Relaxed structures: Fm-3m PbSe(100) on P42/mnm MgSb2O6(100)

5 cells of PbSe(100) on 2 of MgSb2O6(100), with [031] along [001]; the film is strained by −4.3% and −4.8% in the plane and +1.1% along its normal. The learned potential PET-MAD placed the film on the substrate, for up to three pairs of terminations. DFT then relaxed up to 6 Å on each side of the interface, with the rest of the substrate held and the rest of the film rigid, and the same atoms of each slab alone.

The interface (16 Mg, 96 O, 40 Pb, 32 Sb and 40 Se atoms), relaxed in r2SCAN+rVV10:
224
Lattice="0 9.2538 0 -9.3006 0 0 0 0 56" pbc="T T F"
O -6.383 2.961 6.502
O -1.733 2.961 6.502
O -6.38 6.292 6.503
O -1.729 6.292 6.503
O -6.156 0 6.632
O -1.505 0 6.632
Mg -6.933 4.627 7.476
Mg -2.282 4.627 7.476
Sb -6.891 1.557 7.61
Sb -2.241 1.557 7.61
Sb -6.89 7.695 7.61
Sb -2.24 7.695 7.61
O -7.99 0 8.336
O -3.34 0 8.336
O -8.031 3.017 8.447
O -3.381 3.017 8.447
O -8.033 6.237 8.446
O -3.382 6.237 8.446
O -5.622 1.556 9.087
O -0.971 1.556 9.087
O -5.605 4.627 9.053
O -0.955 4.627 9.053
O -5.623 7.698 9.088
O -0.973 7.698 9.088
Sb -4.665 3.082 9.938
Sb -0.014 3.082 9.938
Sb -4.665 6.173 9.937
Sb -0.015 6.173 9.937
Mg -9.277 0 9.965
Mg -4.627 0 9.965
O -8.358 1.589 10.848
O -3.708 1.589 10.848
O -8.414 4.628 10.815
O -3.764 4.628 10.815
O -8.358 7.665 10.848
O -3.708 7.665 10.848
O -6.079 0.001 11.403
O -1.429 0.001 11.403
O -6.045 3.043 11.365
O -1.395 3.043 11.365
O -6.044 6.211 11.366
O -1.394 6.211 11.366
Sb -6.975 1.55 12.281
Sb -2.325 1.55 12.281
Mg -6.975 4.627 12.281
Mg -2.325 4.627 12.281
Sb -6.975 7.703 12.281
Sb -2.325 7.703 12.281
O -7.864 0 13.169
O -3.213 0 13.169
O -7.896 3.041 13.202
O -3.246 3.041 13.202
O -7.896 6.212 13.202
O -3.246 6.212 13.202
O -5.571 1.585 13.685
O -0.921 1.585 13.685
O -5.539 4.627 13.718
O -0.888 4.627 13.718
O -5.571 7.668 13.685
O -0.921 7.668 13.685
Mg -4.65 0 14.606
Mg 0 0 14.606
Sb -4.65 3.076 14.606
Sb 0 3.076 14.606
Sb -4.65 6.177 14.606
Sb 0 6.177 14.606
O -8.38 1.585 15.527
O -3.729 1.585 15.527
O -8.412 4.627 15.494
O -3.762 4.627 15.494
O -8.38 7.668 15.527
O -3.729 7.668 15.527
O -6.087 0 16.043
O -1.437 0 16.043
O -6.055 3.041 16.011
O -1.404 3.041 16.011
O -6.055 6.212 16.011
O -1.404 6.212 16.011
Sb -6.975 1.55 16.931
Sb -2.325 1.55 16.931
Mg -6.975 4.627 16.931
Mg -2.325 4.627 16.931
Sb -6.975 7.703 16.931
Sb -2.325 7.703 16.931
O -7.864 0 17.82
O -3.213 0 17.82
O -7.896 3.041 17.852
O -3.246 3.041 17.852
O -7.896 6.212 17.852
O -3.246 6.212 17.852
O -5.571 1.585 18.336
O -0.921 1.585 18.336
O -5.571 7.668 18.336
O -0.921 7.668 18.336
O -5.539 4.627 18.368
O -0.888 4.627 18.368
Mg -4.65 0 19.256
Mg 0 0 19.256
Sb -4.65 3.076 19.256
Sb 0 3.076 19.256
Sb -4.65 6.177 19.256
Sb 0 6.177 19.256
O -3.756 4.628 20.134
O -3.735 7.679 20.131
O -8.368 1.605 20.206
O -3.722 1.591 20.16
O -8.414 4.633 20.154
O -8.364 7.664 20.172
O -1.461 0.026 20.634
O -1.411 6.213 20.613
O -6.066 0.061 20.747
O -6.036 3.043 20.74
O -1.399 3.042 20.669
O -6.025 6.204 20.695
Sb -6.937 7.732 21.549
Sb -2.309 7.729 21.484
Sb -2.346 1.558 21.585
Mg -2.278 4.623 21.589
Sb -7.019 1.592 21.691
Mg -7.032 4.612 21.655
O -3.27 6.241 22.361
O -3.267 9.211 22.4
O -3.314 3.05 22.466
O -7.863 6.284 22.529
O -7.875 9.208 22.466
O -7.994 3.039 22.625
O -1.02 7.658 22.944
O -1.022 1.478 22.991
O -5.62 7.659 23.047
O -0.924 4.761 23.079
O -5.668 1.58 23.191
O -5.641 4.627 23.188
Sb -4.542 6.143 23.772
Mg -0.037 9.197 23.803
Sb -9.262 6.203 23.873
Mg -4.504 9.214 23.939
Sb -4.561 3.059 24.016
Sb -0.111 2.952 24.165
O -3.57 4.696 24.679
O -8.404 1.334 24.823
O -3.619 1.553 24.816
O -8.394 4.87 24.989
O -4.141 7.469 25.087
O -9.087 7.654 25.118
Pb -6.896 0.725 26.322
Se -5.607 3.33 26.471
Pb -2.617 2.374 26.798
Pb -8.231 4.575 27.325
Pb -4.378 6.531 27.308
Pb -0.692 8.024 27.418
Se -1.743 5.254 27.8
Se -9.045 1.594 27.932
Se -7.233 7.227 27.923
Se -3.63 9.167 27.923
Pb -5.362 3.357 29.933
Pb -1.612 5.225 30.667
Pb -7.175 7.178 30.744
Pb -3.544 8.952 30.739
Pb -9.103 1.604 30.751
Se -2.712 2.498 30.932
Se -8.001 4.35 30.924
Se -4.439 6.035 30.882
Se -0.719 8.044 30.897
Se -6.297 0.796 30.992
Pb -6.296 0.659 33.951
Se -9.086 1.584 33.951
Pb -2.576 2.51 33.951
Se -5.366 3.435 33.951
Pb -8.156 4.361 33.951
Se -1.646 5.286 33.951
Pb -4.436 6.211 33.951
Se -7.226 7.137 33.951
Pb -0.716 8.062 33.951
Se -3.506 8.987 33.951
Se -6.296 0.659 37.058
Pb -9.086 1.584 37.058
Se -2.576 2.51 37.058
Pb -5.366 3.435 37.058
Se -8.156 4.361 37.058
Pb -1.646 5.286 37.058
Se -4.436 6.211 37.058
Pb -7.226 7.137 37.058
Se -0.716 8.062 37.058
Pb -3.506 8.987 37.058
Pb -6.296 0.659 40.164
Se -9.086 1.584 40.164
Pb -2.576 2.51 40.164
Se -5.366 3.435 40.164
Pb -8.156 4.361 40.164
Se -1.646 5.286 40.164
Pb -4.436 6.211 40.164
Se -7.226 7.137 40.164
Pb -0.716 8.062 40.164
Se -3.506 8.987 40.164
Se -6.296 0.659 43.272
Pb -9.086 1.584 43.272
Se -2.576 2.51 43.272
Pb -5.366 3.435 43.272
Se -8.156 4.361 43.272
Pb -1.646 5.286 43.272
Se -4.436 6.211 43.272
Pb -7.226 7.137 43.272
Se -0.716 8.062 43.272
Pb -3.506 8.987 43.272
Pb -6.292 0.654 46.471
Se -9.081 1.58 46.49
Pb -2.572 2.505 46.471
Se -5.361 3.431 46.49
Pb -8.152 4.356 46.471
Se -1.641 5.282 46.49
Pb -4.432 6.207 46.471
Se -7.221 7.133 46.49
Pb -0.712 8.057 46.471
Se -3.501 8.983 46.49
Se -6.293 0.661 49.408
Pb -9.086 1.584 49.439
Se -2.573 2.512 49.408
Pb -5.366 3.435 49.439
Se -8.153 4.363 49.408
Pb -1.645 5.285 49.439
Se -4.433 6.214 49.408
Pb -7.226 7.136 49.439
Se -0.713 8.064 49.408
Pb -3.506 8.987 49.439

The strained slab of Fm-3m PbSe(100) alone (40 Pb and 40 Se atoms), relaxed in r2SCAN+rVV10:
80
Lattice="0 9.2538 0 -9.3006 0 0 0 0 35.84" pbc="T T F"
Se -9.103 1.546 7.093
Se -5.381 3.396 7.093
Se -1.661 5.247 7.093
Se -7.242 7.099 7.093
Se -3.522 8.95 7.093
Pb -6.311 0.622 7.153
Pb -2.59 2.473 7.153
Pb -8.17 4.324 7.152
Pb -4.45 6.175 7.152
Pb -0.731 8.025 7.152
Se -6.309 0.621 10.111
Pb -9.099 1.547 10.076
Se -2.588 2.472 10.111
Pb -5.378 3.397 10.076
Se -8.169 4.322 10.111
Pb -1.658 5.248 10.077
Se -4.449 6.173 10.111
Pb -7.239 7.099 10.076
Se -0.728 8.025 10.112
Pb -3.518 8.95 10.076
Pb -6.312 0.623 13.261
Se -9.102 1.549 13.261
Pb -2.592 2.474 13.261
Se -5.382 3.4 13.261
Pb -8.172 4.325 13.261
Se -1.661 5.25 13.261
Pb -4.452 6.176 13.261
Se -7.242 7.101 13.261
Pb -0.732 8.026 13.261
Se -3.522 8.952 13.261
Se -6.312 0.623 16.368
Pb -9.102 1.549 16.368
Se -2.592 2.474 16.368
Pb -5.382 3.4 16.368
Se -8.172 4.325 16.368
Pb -1.661 5.25 16.368
Se -4.452 6.176 16.368
Pb -7.242 7.101 16.368
Se -0.732 8.026 16.368
Pb -3.522 8.952 16.368
Pb -6.312 0.623 19.475
Se -9.102 1.549 19.475
Pb -2.592 2.474 19.475
Se -5.382 3.4 19.475
Pb -8.172 4.325 19.475
Se -1.661 5.25 19.475
Pb -4.452 6.176 19.475
Se -7.242 7.101 19.475
Pb -0.732 8.026 19.475
Se -3.522 8.952 19.475
Se -6.312 0.623 22.582
Pb -9.102 1.549 22.582
Se -2.592 2.474 22.582
Pb -5.382 3.4 22.582
Se -8.172 4.325 22.582
Pb -1.661 5.25 22.582
Se -4.452 6.176 22.582
Pb -7.242 7.101 22.582
Se -0.732 8.026 22.582
Pb -3.522 8.952 22.582
Pb -6.308 0.619 25.782
Se -9.097 1.545 25.801
Pb -2.588 2.47 25.782
Se -5.377 3.396 25.801
Pb -8.168 4.32 25.782
Se -1.657 5.246 25.801
Pb -4.448 6.171 25.782
Se -7.237 7.097 25.801
Pb -0.728 8.022 25.782
Se -3.517 8.948 25.801
Se -6.309 0.626 28.719
Se -2.588 2.477 28.719
Se -8.169 4.327 28.719
Se -4.448 6.178 28.719
Se -0.728 8.029 28.719
Pb -9.102 1.548 28.75
Pb -5.381 3.399 28.75
Pb -1.661 5.25 28.75
Pb -7.242 7.101 28.75
Pb -3.521 8.951 28.75
